Relaxed surfaces of ZrWMoO8 (P3m1)

Miller indices refer to the conventional cell with roughly a = 6.0 Å, c = 6.5 Å. A slab's termination, or an adsorbate's site, needn't be the most stable one. Unless it was free, the lattice is the bulk crystal's, which may come from another functional.

A (0001) slab (2 Mo, 16 O, 2 W and 2 Zr atoms), relaxed in r2SCAN+D4 with the first 10 atoms held:
22
Lattice="5.8932 0 0 -2.9466 5.1037 0 0 0 27.8358" pbc="T T F"
O 0 1.705 12.14
O -1.47 4.251 12.14
O 1.47 4.251 12.14
W 0 3.402 12.72
O 2.947 1.701 13.396
O 0 3.402 14.44
Mo 2.947 1.701 15.097
O 1.485 0.857 15.68
O 4.408 0.857 15.68
O 2.947 3.389 15.68
O 2.947 1.701 7.504
Mo 2.947 1.701 9.182
O 1.476 0.852 9.767
O 4.417 0.852 9.767
O 2.947 3.399 9.767
Zr 0 0 10.95
Zr 0 0 16.865
O 0 1.697 18.05
O -1.477 4.255 18.05
O 1.477 4.255 18.05
W 0 3.402 18.634
O 0 3.402 20.332

A (01-12) slab (5 Mo, 40 O, 5 W and 5 Zr atoms), relaxed in r2SCAN+D4 with the first 23 atoms held:
55
Lattice="5.8932 0 0 0 11.7876 0 0 0 29.5184" pbc="T T F"
Zr 2.947 4.422 12.219
O 2.947 0.27 12.605
O 1.462 3.094 12.805
O 4.431 3.094 12.805
Mo 0 2.072 12.888
O 0 7.958 12.893
O 2.947 5.321 14.091
W 2.947 11.198 14.095
O 1.477 10.173 14.172
O 4.417 10.173 14.172
O 0 1.221 14.361
Zr 0 8.842 14.772
O 0 4.69 15.158
O 2.947 0.59 15.446
Mo 2.947 6.491 15.44
O 1.485 7.514 15.357
O 4.408 7.514 15.357
W 0 3.83 16.647
O 0 9.741 16.644
O 1.47 2.805 16.725
O 4.423 2.805 16.725
O 2.947 5.641 16.913
Zr 2.947 1.474 17.325
O 2.947 3.317 7.532
O 1.448 1.342 8.916
O 4.445 1.342 8.916
W 2.947 2.355 8.931
O 2.947 8.171 8.903
Zr 0 0.042 9.728
O 1.446 10.475 9.809
O 4.447 10.475 9.809
Mo 2.947 9.411 10.041
O 0 7.651 10.072
O 2.947 3.435 10.383
O 0 0.866 11.547
W 0 6.78 11.536
O 1.459 5.719 11.605
O 4.434 5.719 11.605
O 2.947 8.708 11.609
O 1.449 0.187 17.931
O 4.444 0.187 17.931
O 2.947 8.987 17.92
O 0 5.049 17.988
Mo 0 10.909 17.998
O 2.947 2.478 19.164
O 0 10.046 19.442
W 2.947 8.275 19.502
O 1.438 7.224 19.732
O 4.456 7.224 19.732
Zr 0 5.849 19.807
Mo 2.947 3.549 20.608
O 1.453 4.563 20.613
O 4.44 4.563 20.613
O 2.947 9.531 20.656
O 2.947 2.606 21.994
